Relaxed surfaces of NaBa2La4Zn14Al6 (I4/mmm)

Miller indices refer to the conventional cell with roughly a = 4.3 Å, c = 64.8 Å. A slab's termination, or an adsorbate's site, needn't be the most stable one. Unless it was free, the lattice is the bulk crystal's, which may come from another functional.

A (001) slab (6 Al, 2 Ba, 4 La, 1 Na and 14 Zn atoms), relaxed in r2SCAN+rVV10 with the first 20 atoms held:
27
Lattice="4.2693 0 0 0 4.2693 0 0 0 45.7098" pbc="T T F"
Zn 0 0 12.059
La 2.135 2.135 13.333
Zn 0 0 14.539
Al 2.135 0 16.024
Al 0 2.135 16.024
Zn 2.135 2.135 17.5
La 0 0 18.739
Zn 2.135 2.135 19.965
Al 2.135 0 21.455
Al 0 2.135 21.455
Zn 0 0 22.944
La 2.135 2.135 24.171
Zn 0 0 25.41
Al 2.135 0 26.885
Al 0 2.135 26.885
Zn 2.135 2.135 28.371
La 0 0 29.576
Zn 2.135 2.135 30.85
Zn 2.135 0 32.186
Zn 0 2.135 32.186
Ba 0 0 7.928
Zn 2.135 2.135 9.355
Zn 2.135 0 10.718
Zn 0 2.135 10.718
Zn 0 0 33.518
Ba 2.135 2.135 35.039
Na 0 0 37.993

A (1 1 10) slab (24 Al, 8 Ba, 16 La, 4 Na and 56 Zn atoms), relaxed in r2SCAN+rVV10 with the first 44 atoms held:
108
Lattice="6.0377 0 0 0 36.0247 0 0 0 27.6227" pbc="T T F"
Zn 3.019 12.408 11.694
La 0 19.694 11.732
Al 1.509 16.619 11.975
Al 4.528 16.619 11.975
Zn 3.019 6.199 12.154
La 0 13.522 12.208
Zn 3.019 20.852 12.266
Al 1.509 10.423 12.441
Al 4.528 10.423 12.441
Na 3.019 28.435 12.441
Zn 3.019 36.019 12.616
La 0 7.324 12.673
Zn 3.019 14.647 12.728
Al 1.509 4.228 12.907
Al 4.528 4.228 12.907
La 0 1.152 13.15
Zn 3.019 8.438 13.187
Zn 0 23.27 13.382
Zn 1.509 34.175 13.427
Zn 4.528 34.175 13.427
Ba 0 30.978 13.614
Zn 3.019 2.246 13.655
Zn 0 17.335 13.968
Ba 3.019 24.628 14.009
Zn 1.509 21.432 14.196
Zn 4.528 21.432 14.196
Zn 3.019 32.336 14.241
Zn 0 11.143 14.435
La 3.019 18.43 14.473
Al 1.509 15.354 14.716
Al 4.528 15.354 14.716
Zn 0 4.934 14.895
La 3.019 12.257 14.949
Zn 0 19.587 15.007
Al 1.509 9.158 15.182
Al 4.528 9.158 15.182
Na 0 27.171 15.182
La 3.019 6.06 15.414
Zn 0 34.755 15.357
Zn 0 13.382 15.469
Al 1.509 2.963 15.648
Al 4.528 2.963 15.648
Zn 0 7.173 15.928
La 3.019 35.912 15.891
Zn 0 25.289 8.091
Ba 3.019 26.869 8.123
Zn 0 19.601 8.643
Zn 1.745 23.724 8.845
Zn 4.293 23.724 8.845
La 3.019 20.769 8.958
Zn 0 13.505 9.161
Al 1.656 17.768 9.321
Al 4.382 17.768 9.321
Zn 0 21.999 9.323
La 3.019 14.705 9.477
Zn 0 7.36 9.622
Na 0 29.652 9.613
Al 1.645 11.612 9.699
Al 4.393 11.612 9.699
La 3.019 8.545 9.946
Zn 0 15.889 9.898
Zn 0 1.205 10.091
Al 1.635 5.463 10.147
Al 4.403 5.463 10.147
Zn 0 9.734 10.344
La 3.019 2.492 10.393
Zn 1.695 35.497 10.568
Zn 4.342 35.497 10.568
Ba 3.019 32.394 10.746
Zn 0 3.596 10.817
Zn 3.019 24.728 10.763
Ba 0 25.982 11.271
Zn 3.019 18.599 11.351
Zn 1.484 22.689 11.357
Zn 4.554 22.689 11.357
Zn 0 33.803 11.407
Zn 3.019 21.804 16.215
Zn 0 0.983 16.272
Zn 1.535 32.917 16.266
Zn 4.503 32.917 16.266
Ba 3.019 29.624 16.352
Zn 3.019 15.986 16.806
Ba 0 23.212 16.877
Zn 0 30.878 16.86
Zn 1.323 20.109 17.055
Zn 4.714 20.109 17.055
La 0 17.089 17.23
Zn 3.019 9.847 17.279
Al 1.384 14.118 17.475
Al 4.654 14.118 17.475
Zn 3.019 18.377 17.532
Zn 3.019 3.693 17.725
La 0 11.036 17.677
Al 1.374 7.969 17.923
Al 4.664 7.969 17.923
Zn 3.019 12.222 18.001
Na 3.019 25.954 18.01
La 0 4.877 18.145
Al 1.363 1.813 18.302
Al 4.675 1.813 18.302
Zn 3.019 33.607 18.3
Zn 3.019 6.076 18.461
La 0 34.837 18.665
Zn 1.274 31.882 18.777
Zn 4.764 31.882 18.777
Zn 3.019 36.006 18.98
Ba 0 28.737 19.499
Zn 3.019 30.317 19.532

A (101) slab (18 Al, 6 Ba, 12 La, 3 Na and 42 Zn atoms), relaxed in r2SCAN+rVV10 with the first 27 atoms held:
81
Lattice="4.2693 0 0 -2.1346 32.7796 0 0 0 28.2159" pbc="T T F"
Ba 0 2.516 12.16
Zn 2.135 5.334 12.344
Zn 0 6.667 12.431
Zn 0 9.141 12.593
Al 2.135 10.624 12.689
La 0 13.332 12.866
Al 2.135 16.042 13.043
Zn 0 17.529 13.14
Zn 0 19.989 13.3
Al 2.135 21.461 13.397
La 0 24.146 13.572
Zn 2.135 26.75 13.742
Zn 0 28.076 13.828
Na 0 32.363 14.108
Zn 2.135 3.869 14.388
Zn 0 5.195 14.474
La 2.135 7.799 14.644
Al 0 10.485 14.819
Zn 2.135 11.956 14.915
Zn 2.135 14.417 15.076
Al 0 15.903 15.173
La 2.135 18.614 15.35
Al 0 21.322 15.527
Zn 2.135 22.804 15.623
Zn 2.135 25.279 15.785
Zn 0 26.611 15.872
Ba 2.135 29.429 16.056
Ba 0 3.349 7.616
Zn 0 7.071 8.173
Zn 2.135 5.746 8.256
Zn 0 9.59 8.333
Al 2.135 11.037 8.461
La 0 13.631 8.627
Al 2.135 16.251 8.824
Zn 0 17.768 8.869
Zn 0 20.302 9.042
Al 2.135 21.781 9.185
La 0 24.3 9.298
Zn 0 27.994 9.332
Zn 2.135 26.834 9.433
Na 2.135 0.035 9.546
Zn 2.135 4.062 10.098
Zn 0 5.443 10.261
La 2.135 8.151 10.322
Al 0 10.821 10.595
Zn 2.135 12.259 10.689
Zn 2.135 14.697 10.837
Al 0 16.167 10.912
La 2.135 18.89 11.024
Al 0 21.607 11.281
Zn 2.135 23.073 11.385
Zn 2.135 25.507 11.527
Zn 0 26.802 11.627
Ba 2.135 29.611 11.612
Ba 0 2.335 16.604
Zn 2.135 5.143 16.589
Zn 0 6.439 16.689
Zn 0 8.872 16.831
Al 2.135 10.339 16.935
La 0 13.055 17.192
Al 2.135 15.779 17.304
Zn 0 17.249 17.379
Zn 0 19.687 17.527
Al 2.135 21.125 17.621
La 0 23.794 17.894
Zn 2.135 26.503 17.955
Zn 0 27.884 18.118
Na 0 31.911 18.67
Zn 0 5.112 18.783
Zn 2.135 3.952 18.884
La 2.135 7.646 18.918
Al 0 10.164 19.03
Zn 2.135 11.644 19.173
Zn 2.135 14.177 19.347
Al 0 15.694 19.391
La 2.135 18.315 19.589
Al 0 20.908 19.755
Zn 2.135 22.355 19.883
Zn 2.135 24.875 20.043
Zn 0 26.199 19.96
Ba 2.135 28.596 20.6

A (103) slab (18 Al, 6 Ba, 12 La, 3 Na and 42 Zn atoms), relaxed in r2SCAN+rVV10 with the first 43 atoms held:
81
Lattice="4.2693 0 0 -2.1346 33.331 0 0 0 30.9084" pbc="T T F"
Zn 0 3.469 12.345
Al 2.135 14.41 12.312
Zn 0 25.351 12.279
Zn 0 15.872 12.598
La 2.135 6.03 12.846
Ba 2.135 28.122 12.821
Zn 0 18.291 13.072
Al 0 8.671 13.363
Al 2.135 19.739 13.355
Zn 2.135 10.118 13.647
Ba 0 0.287 13.897
La 0 22.38 13.872
Zn 2.135 12.538 14.121
Zn 2.135 3.059 14.44
Al 0 14 14.407
Zn 2.135 24.941 14.374
Zn 0 26.245 14.629
Zn 0 4.369 14.696
La 2.135 16.665 14.929
Zn 0 6.803 15.173
Al 2.135 8.26 15.458
Al 0 19.329 15.45
Na 0 30.46 15.454
Zn 2.135 20.787 15.735
La 0 10.924 15.98
Zn 2.135 23.22 16.212
Zn 2.135 1.345 16.279
Zn 0 2.648 16.535
Al 2.135 13.59 16.502
Zn 0 24.531 16.469
Zn 0 15.051 16.788
La 2.135 5.209 17.036
Ba 2.135 27.302 17.011
Zn 0 17.471 17.262
Al 2.135 18.919 17.545
Al 0 7.85 17.553
Zn 2.135 9.298 17.837
La 0 21.56 18.062
Ba 2.135 32.798 18.087
Zn 2.135 11.718 18.31
Zn 2.135 2.238 18.63
Al 0 13.179 18.596
Zn 2.135 24.121 18.563
Zn 2.135 3.621 7.709
Zn 0 4.665 8.087
La 2.135 7.043 8.656
Al 0 9.471 9.219
Ba 0 1.456 9.441
Zn 2.135 10.917 9.45
Zn 2.135 13.407 9.923
Zn 2.135 3.995 10.273
Al 0 14.883 10.262
Zn 0 5.257 10.507
La 2.135 17.472 10.754
Zn 0 7.642 11.004
Na 0 31.555 11.204
Al 2.135 9.084 11.288
Al 0 20.076 11.273
Zn 2.135 21.53 11.519
La 0 11.771 11.732
Zn 2.135 2.133 12.011
Zn 2.135 24.01 11.981
Zn 0 3.579 18.927
Zn 0 25.457 18.897
La 2.135 15.818 19.177
Zn 0 6.059 19.389
Al 2.135 7.514 19.636
Al 0 18.505 19.62
Na 0 29.365 19.705
Zn 2.135 19.947 19.904
La 0 10.118 20.154
Zn 2.135 22.332 20.401
Al 2.135 12.706 20.646
Zn 0 23.595 20.635
Zn 0 14.182 20.986
Zn 0 16.673 21.458
Ba 2.135 26.134 21.467
Al 2.135 18.118 21.689
La 0 20.547 22.252
Zn 2.135 22.924 22.821
Zn 0 23.968 23.199

A (116) slab (24 Al, 8 Ba, 16 La, 4 Na and 56 Zn atoms), relaxed in r2SCAN+rVV10 with the first 40 atoms held:
108
Lattice="6.0377 0 0 0 33.9407 0 0 0 27.0928" pbc="T T F"
La 3.019 9.117 11.585
La 0 20.367 11.568
Ba 0 31.806 11.603
Zn 0 10.299 11.913
Zn 3.019 21.595 11.908
Zn 3.019 33.247 12.002
Al 1.509 6.098 12.316
Al 4.528 6.098 12.316
Al 1.509 17.371 12.304
Al 4.528 17.371 12.304
Zn 0 24.162 12.619
Zn 0 1.874 12.712
Zn 3.019 13.17 12.708
La 0 14.352 13.035
Ba 3.019 25.603 13.018
La 3.019 3.102 13.052
Zn 0 4.264 13.374
Zn 3.019 15.546 13.365
Zn 1.509 22.479 13.719
Zn 4.528 22.479 13.719
Zn 1.509 0.184 13.811
Zn 4.528 0.184 13.811
Al 1.509 11.332 13.765
Al 4.528 11.332 13.765
Na 0 28.302 13.765
Zn 3.019 7.117 14.164
Zn 0 18.399 14.155
La 0 8.311 14.495
La 3.019 19.561 14.477
Ba 3.019 31.001 14.512
Zn 3.019 9.493 14.822
Zn 0 20.789 14.817
Zn 0 32.442 14.911
Al 1.509 5.293 15.225
Al 4.528 5.293 15.225
Al 1.509 16.565 15.214
Al 4.528 16.565 15.214
Zn 3.019 23.357 15.528
Zn 3.019 1.068 15.622
Zn 0 12.364 15.617
Na 0 30.232 7.99
Zn 1.681 23.891 8.111
Zn 4.357 23.891 8.111
Zn 1.306 1.776 8.212
Zn 4.732 1.776 8.212
Al 1.384 12.758 8.155
Al 4.653 12.758 8.155
Zn 0 19.813 8.515
Ba 3.019 32.787 8.475
Zn 3.019 8.53 8.586
La 3.019 20.97 8.616
La 0 9.767 8.701
Zn 3.019 10.974 8.885
Zn 0 22.251 8.877
Zn 0 33.752 8.999
Al 1.363 6.85 9.503
Al 4.675 6.85 9.503
Al 1.657 18.13 9.478
Al 4.381 18.13 9.478
Zn 3.019 2.671 9.783
Zn 0 14.07 9.838
Zn 3.019 25.133 9.782
Ba 0 26.418 9.887
La 3.019 15.128 10.078
La 0 3.967 10.169
Zn 3.019 5.092 10.386
Zn 0 16.42 10.418
Na 3.019 29.056 10.466
Al 1.507 12.107 10.835
Al 4.531 12.107 10.835
Zn 1.508 23.242 10.773
Zn 4.53 23.242 10.773
Zn 1.44 0.952 10.89
Zn 4.598 0.952 10.89
Zn 0 7.95 11.387
Zn 3.019 19.242 11.367
La 3.019 13.532 15.847
La 0 2.39 15.921
Ba 0 24.74 16.078
Zn 3.019 3.443 16.169
Zn 0 14.715 16.155
Zn 1.578 21.615 16.534
Zn 4.46 21.615 16.534
Al 1.527 10.554 16.654
Al 4.511 10.554 16.654
Zn 1.367 33.501 16.701
Zn 4.67 33.501 16.701
Na 3.019 27.549 16.898
Zn 0 6.284 17.2
Zn 3.019 17.522 17.178
La 3.019 7.539 17.412
La 0 18.714 17.389
Zn 0 8.737 17.575
Zn 3.019 19.937 17.733
Ba 0 30.68 17.914
Zn 3.019 32.21 17.961
Al 1.653 4.503 18.081
Al 4.385 4.503 18.081
Al 1.387 15.718 18.072
Al 4.65 15.718 18.072
Zn 0 21.934 18.379
Zn 3.019 11.547 18.474
Zn 0 0.293 18.676
La 3.019 1.549 18.815
La 0 12.754 18.755
Zn 0 2.748 19.037
Zn 3.019 13.949 18.973
Ba 3.019 23.126 19.073

A (100) slab (30 Al, 10 Ba, 20 La, 5 Na and 70 Zn atoms), relaxed in r2SCAN+rVV10 with the first 27 atoms held:
135
Lattice="4.2693 0 0 0 65.4201 0 0 0 24.3386" pbc="T T F"
Ba 0 2.8 12.169
Zn 2.135 5.624 12.169
Zn 0 6.959 12.169
Zn 0 9.439 12.169
Al 2.135 10.925 12.169
La 0 13.639 12.169
Al 2.135 16.355 12.169
Zn 0 17.844 12.169
Zn 0 20.31 12.169
Al 2.135 21.785 12.169
La 0 24.476 12.169
Zn 2.135 27.086 12.169
Zn 0 28.415 12.169
Na 0 32.71 12.169
Zn 0 37.006 12.169
Zn 2.135 38.334 12.169
La 0 40.944 12.169
Al 2.135 43.635 12.169
Zn 0 45.11 12.169
Zn 0 47.576 12.169
Al 2.135 49.065 12.169
La 0 51.781 12.169
Al 2.135 54.495 12.169
Zn 0 55.981 12.169
Zn 0 58.461 12.169
Zn 2.135 59.796 12.169
Ba 0 62.62 12.169
Na 0 32.71 7.444
Ba 0 3.209 7.646
Ba 0 62.211 7.646
Zn 0 28.019 7.697
Zn 0 37.401 7.697
Zn 2.135 26.862 7.826
Zn 2.135 38.558 7.826
Zn 0 7.057 7.904
Zn 0 9.585 7.89
Al 2.135 11.031 7.924
La 0 13.652 7.915
Zn 0 17.823 7.912
Zn 0 20.357 7.904
La 0 24.36 7.871
La 0 41.06 7.871
Zn 0 45.064 7.904
Zn 0 47.597 7.912
La 0 51.768 7.915
Al 2.135 54.389 7.924
Zn 0 55.835 7.89
Zn 0 58.363 7.904
Al 2.135 16.307 7.973
Al 2.135 21.818 7.952
Al 2.135 43.602 7.952
Al 2.135 49.114 7.973
Zn 2.135 5.731 8.053
Zn 2.135 59.689 8.053
Na 2.135 0 9.702
Ba 2.135 29.818 9.872
Ba 2.135 35.602 9.872
Zn 2.135 4.2 10.024
La 2.135 8.299 9.989
Zn 2.135 12.419 10.05
Zn 2.135 14.855 10.047
Al 0 16.324 10.041
La 2.135 19.069 9.993
Zn 2.135 23.269 10.047
Zn 2.135 25.707 10.027
Zn 2.135 39.713 10.027
Zn 2.135 42.151 10.047
La 2.135 46.351 9.993
Al 0 49.096 10.041
Zn 2.135 50.565 10.047
Zn 2.135 53.001 10.05
La 2.135 57.121 9.989
Zn 2.135 61.22 10.024
Zn 0 5.605 10.084
Al 0 10.984 10.061
Al 0 21.804 10.053
Zn 0 27.018 10.077
Zn 0 38.402 10.077
Al 0 43.616 10.053
Al 0 54.437 10.061
Zn 0 59.815 10.084
Zn 2.135 4.2 14.314
Zn 0 5.605 14.255
La 2.135 8.299 14.35
Al 0 10.984 14.277
Zn 2.135 12.419 14.289
Zn 2.135 14.855 14.292
Al 0 16.324 14.298
La 2.135 19.069 14.345
Al 0 21.804 14.285
Zn 2.135 23.269 14.291
Zn 2.135 25.707 14.311
Zn 0 27.018 14.261
Zn 0 38.402 14.261
Zn 2.135 39.713 14.311
Zn 2.135 42.151 14.291
Al 0 43.616 14.285
La 2.135 46.351 14.345
Al 0 49.096 14.298
Zn 2.135 50.565 14.292
Zn 2.135 53.001 14.289
Al 0 54.437 14.277
La 2.135 57.121 14.35
Zn 0 59.815 14.255
Zn 2.135 61.22 14.314
Ba 2.135 29.818 14.466
Ba 2.135 35.602 14.466
Na 2.135 0 14.637
Zn 2.135 5.731 16.286
Zn 2.135 59.689 16.286
Zn 0 7.057 16.435
Zn 0 9.585 16.449
Al 2.135 11.031 16.414
La 0 13.652 16.424
Al 2.135 16.307 16.366
Zn 0 17.823 16.426
Zn 0 20.357 16.434
Al 2.135 21.818 16.386
Al 2.135 43.602 16.386
Zn 0 45.064 16.434
Zn 0 47.597 16.426
Al 2.135 49.114 16.366
La 0 51.768 16.424
Al 2.135 54.389 16.414
Zn 0 55.835 16.449
Zn 0 58.363 16.435
La 0 24.36 16.467
Zn 2.135 26.862 16.513
Zn 2.135 38.558 16.513
La 0 41.06 16.467
Zn 0 28.019 16.641
Zn 0 37.401 16.641
Ba 0 3.209 16.692
Ba 0 62.211 16.692
Na 0 32.71 16.895

A (118) slab (24 Al, 8 Ba, 16 La, 4 Na and 56 Zn atoms), relaxed in r2SCAN+rVV10 with the first 39 atoms held:
108
Lattice="6.0377 0 0 3.0188 34.8678 0 0 0 28.1511" pbc="T T F"
La 3.019 3.542 12.239
La 6.038 20.871 12.2
Na 3.019 29.64 12.22
Zn 3.019 22.066 12.641
Zn 6.038 4.673 12.657
Zn 3.019 13.604 12.735
Al 4.528 17.823 12.684
Al 7.547 17.823 12.684
Zn 1.509 0.571 12.751
Zn 4.528 0.571 12.751
La 6.038 14.755 13.16
Ba 6.038 32.267 13.189
Al 1.509 11.684 13.636
Al 4.528 11.684 13.636
Zn 3.019 15.917 13.589
Zn 6.038 24.565 13.564
Zn 3.019 7.451 13.682
Zn 3.019 33.67 13.707
La 6.038 8.613 14.111
Ba 3.019 25.968 14.082
Zn 3.019 9.764 14.536
Zn 4.528 22.796 14.52
Zn 7.547 22.796 14.52
Zn 3.019 1.301 14.63
Al 1.509 5.544 14.587
Al 4.528 5.544 14.587
Zn 6.038 18.694 14.615
La 3.019 19.825 15.032
La 6.038 2.497 15.071
Na 6.038 28.595 15.052
Zn 3.019 3.628 15.489
Al 1.509 16.778 15.516
Al 4.528 16.778 15.516
Zn 6.038 21.021 15.473
Zn 6.038 12.558 15.567
Zn 4.528 34.394 15.583
Zn 7.547 34.394 15.583
La 3.019 13.709 15.992
Ba 3.019 31.222 16.021
Ba 3.019 27.744 8.045
Zn 6.038 26.164 8.121
Zn 4.293 24.665 9.003
Zn 7.782 24.665 9.003
Zn 3.019 3.867 9.086
Zn 6.038 20.533 9.13
Na 6.038 30.718 9.305
La 6.038 5.085 9.403
La 3.019 21.728 9.355
Zn 6.038 22.982 9.617
Zn 1.325 2.135 9.662
Zn 4.713 2.135 9.662
Zn 3.019 6.211 9.799
Al 1.656 18.756 9.951
Al 4.382 18.756 9.951
Zn 6.038 14.478 10.134
Ba 3.019 33.839 10.138
La 3.019 15.713 10.354
Zn 3.019 0.439 10.692
Zn 6.038 16.922 10.666
Al 1.644 12.63 10.827
Al 4.394 12.63 10.827
Zn 3.019 25.817 10.839
Zn 6.038 8.386 10.942
La 3.019 9.577 11.241
Ba 6.038 27.099 11.245
Zn 6.038 10.782 11.583
Zn 4.551 23.827 11.591
Zn 7.524 23.827 11.591
Zn 6.038 2.352 11.803
Al 1.528 6.553 11.85
Al 4.51 6.553 11.85
Zn 3.019 19.748 11.908
Zn 6.038 14.862 16.295
Zn 6.038 32.415 16.379
Zn 6.038 6.402 16.49
Al 1.53 10.673 16.496
Al 4.508 10.673 16.496
Zn 3.019 23.334 16.499
La 3.019 7.61 16.899
Ba 6.038 24.783 17.057
Zn 6.038 8.725 17.226
Al 1.522 4.555 17.441
Al 4.516 4.555 17.441
Zn 6.038 0.236 17.499
Zn 3.019 17.588 17.543
Zn 4.71 21.707 17.467
Zn 7.366 21.707 17.467
La 6.038 18.722 17.884
Na 3.019 27.631 17.922
La 3.019 1.544 17.986
Zn 3.019 20.021 18.092
Zn 4.761 33.471 18.23
Zn 7.314 33.471 18.23
Zn 6.038 2.546 18.277
Al 1.365 15.771 18.289
Al 4.673 15.771 18.289
Zn 3.019 11.539 18.528
La 6.038 12.76 18.777
Zn 3.019 13.964 19.017
Al 1.343 9.716 19.203
Al 4.695 9.716 19.203
Ba 6.038 30.441 19.201
Zn 3.019 32.018 19.164
Zn 3.019 5.55 19.449
La 6.038 6.712 19.727
Zn 3.019 7.966 19.958
Al 1.395 3.704 20.082
Al 4.643 3.704 20.082

A (102) slab (30 Al, 10 Ba, 20 La, 5 Na and 70 Zn atoms), relaxed in r2SCAN+rVV10 with the first 70 atoms held:
135
Lattice="4.2693 0 0 0 65.975 0 0 0 29.505" pbc="T T F"
Zn 0 36.142 12.133
Zn 2.135 4.472 12.305
Al 0 20.773 12.28
Zn 2.135 37.459 12.305
Al 0 53.761 12.28
Zn 0 5.796 12.478
Zn 2.135 22.246 12.473
La 0 40.047 12.643
La 2.135 56.429 12.629
Zn 0 8.255 12.799
Zn 2.135 24.705 12.793
Al 2.135 9.728 12.991
Zn 0 26.029 12.966
Al 2.135 42.715 12.991
Zn 0 59.017 12.966
Zn 2.135 60.334 13.138
Zn 0 44.178 13.182
La 0 12.419 13.343
Ba 2.135 28.829 13.332
Zn 0 46.623 13.501
Al 2.135 15.112 13.694
Al 2.135 48.1 13.694
Na 2.135 64.594 13.694
Zn 0 16.589 13.887
La 0 50.793 14.046
Ba 2.135 34.383 14.057
Zn 0 19.034 14.206
Zn 2.135 2.878 14.25
Zn 0 4.195 14.422
Al 2.135 20.497 14.397
Zn 0 37.183 14.422
Al 2.135 53.485 14.397
Zn 2.135 38.507 14.595
Zn 0 54.958 14.589
La 0 23.165 14.745
La 2.135 6.783 14.76
Zn 2.135 40.966 14.916
Zn 0 57.417 14.91
Al 0 9.452 15.108
Zn 2.135 25.753 15.083
Al 0 42.439 15.108
Zn 2.135 58.741 15.083
Zn 2.135 10.914 15.299
Zn 0 27.071 15.255
Ba 0 61.541 15.448
La 2.135 45.13 15.459
Zn 2.135 13.359 15.618
Al 0 14.836 15.811
Na 0 31.33 15.811
Al 0 47.824 15.811
Zn 2.135 49.301 16.004
Ba 0 1.119 16.173
La 2.135 17.529 16.162
Zn 2.135 51.746 16.323
Zn 0 35.589 16.367
Zn 2.135 3.919 16.539
Al 0 20.221 16.514
Zn 2.135 36.907 16.539
Al 0 53.208 16.514
Zn 0 5.243 16.712
Zn 2.135 21.694 16.706
La 0 39.494 16.876
La 2.135 55.877 16.862
Zn 0 7.702 17.032
Zn 2.135 24.153 17.027
Al 2.135 9.175 17.225
Zn 0 25.477 17.2
Al 2.135 42.163 17.225
Zn 0 58.464 17.2
Zn 2.135 59.782 17.372
Zn 0 37.314 7.715
Zn 2.135 38.387 7.969
La 0 40.793 8.401
Na 2.135 0.631 8.646
Al 2.135 43.255 8.81
Zn 0 44.721 8.951
Zn 0 47.239 9.271
Al 2.135 48.735 9.516
Ba 2.135 35.269 9.576
La 0 51.342 9.836
Zn 2.135 3.462 9.941
Zn 0 37.85 10.237
Al 2.135 53.952 10.193
Zn 0 4.742 10.257
Zn 0 55.419 10.333
Zn 2.135 39.128 10.353
La 2.135 7.371 10.572
Zn 0 57.911 10.629
Zn 2.135 41.538 10.704
Al 0 9.934 10.897
Al 0 42.999 10.893
Zn 2.135 59.211 10.928
Ba 0 61.825 10.929
Zn 2.135 11.426 11.059
La 2.135 45.715 11.168
Zn 2.135 13.943 11.394
Na 0 32.139 11.511
Al 0 15.433 11.629
Al 0 48.404 11.586
Zn 2.135 49.864 11.795
Ba 0 1.659 11.899
La 2.135 18.079 11.958
Zn 2.135 52.292 12.116
Zn 0 43.633 17.387
La 0 11.867 17.548
Zn 0 46.06 17.71
Ba 2.135 28.121 17.754
Al 2.135 14.513 17.876
Al 2.135 47.519 17.92
Na 2.135 63.789 17.995
Zn 0 15.999 18.113
La 0 50.21 18.336
Zn 0 18.511 18.439
Al 2.135 19.989 18.598
Ba 2.135 34.195 18.569
Zn 0 36.742 18.577
Al 2.135 52.924 18.612
Zn 0 54.385 18.801
Zn 2.135 38.025 18.885
La 0 22.485 18.99
Zn 0 56.795 19.15
Zn 2.135 40.513 19.175
Al 0 41.976 19.312
Zn 2.135 58.073 19.273
Zn 2.135 24.948 19.366
Zn 0 26.053 19.667
La 2.135 44.578 19.668
Ba 0 60.657 19.924
Al 0 47.19 19.988
Zn 2.135 48.686 20.235
Zn 2.135 51.204 20.555
Al 0 52.669 20.696
La 2.135 55.132 21.104
Zn 0 57.542 21.53
Zn 2.135 58.615 21.796

A (118) slab (24 Al, 8 Ba, 16 La, 4 Na and 56 Zn atoms), relaxed in r2SCAN+rVV10 with the first 39 atoms held:
108
Lattice="6.0377 0 0 3.0188 34.8678 0 0 0 28.0999" pbc="T T F"
La 6.038 10.704 12.108
Ba 3.019 28.059 12.078
Zn 3.019 11.855 12.532
Zn 4.528 24.887 12.517
Zn 7.547 24.887 12.517
Zn 3.019 3.392 12.626
Al 1.509 7.635 12.584
Al 4.528 7.635 12.584
Zn 6.038 20.785 12.611
La 3.019 21.916 13.029
Na 6.038 30.686 13.048
La 6.038 4.588 13.068
Zn 3.019 5.719 13.485
Al 4.528 18.869 13.513
Al 7.547 18.869 13.513
Zn 6.038 23.112 13.47
Zn 1.509 1.617 13.58
Zn 4.528 1.617 13.58
Zn 6.038 14.649 13.564
La 3.019 15.8 13.989
Ba 3.019 33.313 14.018
Zn 6.038 16.962 14.418
Zn 3.019 25.611 14.393
Zn 6.038 8.496 14.51
Al 1.509 12.729 14.464
Al 4.528 12.729 14.464
Zn 6.038 34.716 14.536
La 3.019 9.658 14.94
Ba 6.038 27.013 14.91
Zn 4.528 23.842 15.349
Zn 7.547 23.842 15.349
Al 1.509 6.59 15.416
Al 4.528 6.59 15.416
Zn 6.038 10.809 15.364
Zn 3.019 19.74 15.443
Zn 6.038 2.347 15.458
La 3.019 3.542 15.9
La 6.038 20.871 15.861
Na 3.019 29.64 15.88
Zn 6.038 16.689 8.116
La 3.019 17.89 8.448
Zn 6.038 19.052 8.799
Al 1.646 14.842 8.859
Al 4.392 14.842 8.859
Ba 6.038 28.745 8.891
Zn 3.019 27.153 8.958
Zn 6.038 10.52 9.078
La 3.019 11.731 9.296
Zn 6.038 12.953 9.548
Al 1.646 8.684 9.795
Al 4.392 8.684 9.795
Zn 3.019 21.639 9.843
Zn 4.77 25.688 9.876
Zn 7.305 25.688 9.876
Zn 6.038 4.417 10.01
La 6.038 22.762 10.109
La 3.019 5.718 10.21
Na 3.019 31.637 10.174
Zn 3.019 24.029 10.518
Zn 1.694 2.725 10.621
Zn 4.344 2.725 10.621
Zn 6.038 6.855 10.55
Al 4.559 19.83 10.737
Al 7.516 19.83 10.737
Zn 3.019 15.708 10.863
Ba 6.038 34.509 11.042
La 6.038 16.825 11.251
Zn 6.038 1.098 11.595
Al 1.496 13.76 11.592
Al 4.542 13.76 11.592
Zn 3.019 18.01 11.635
Zn 6.038 26.858 11.698
Zn 3.019 9.555 11.796
Zn 6.038 4.664 16.189
Zn 3.019 22.037 16.179
Al 4.533 17.841 16.367
Al 7.542 17.841 16.367
Zn 1.535 0.586 16.508
Zn 4.503 0.586 16.508
Zn 3.019 13.513 16.461
La 6.038 14.743 16.841
Ba 6.038 32.184 16.853
Zn 3.019 15.833 17.23
Al 1.378 11.72 17.302
Al 4.659 11.72 17.302
Zn 6.038 24.442 17.309
Zn 3.019 33.469 17.26
Zn 3.019 7.462 17.43
La 6.038 8.674 17.756
Ba 3.019 25.92 17.856
Zn 3.019 9.883 17.983
Al 1.36 5.641 18.152
Al 4.678 5.641 18.152
Zn 4.297 22.852 18.181
Zn 7.778 22.852 18.181
Zn 6.038 18.852 18.371
Zn 3.019 1.43 18.481
La 6.038 2.68 18.747
La 3.019 19.856 18.706
Na 6.038 28.681 18.793
Zn 6.038 21.283 18.871
Zn 3.019 3.873 18.973
Al 1.502 16.899 18.991
Al 4.536 16.899 18.991
Zn 4.293 34.617 19.096
Zn 7.782 34.617 19.096
Zn 6.038 33.119 19.974
Ba 3.019 31.552 20.069
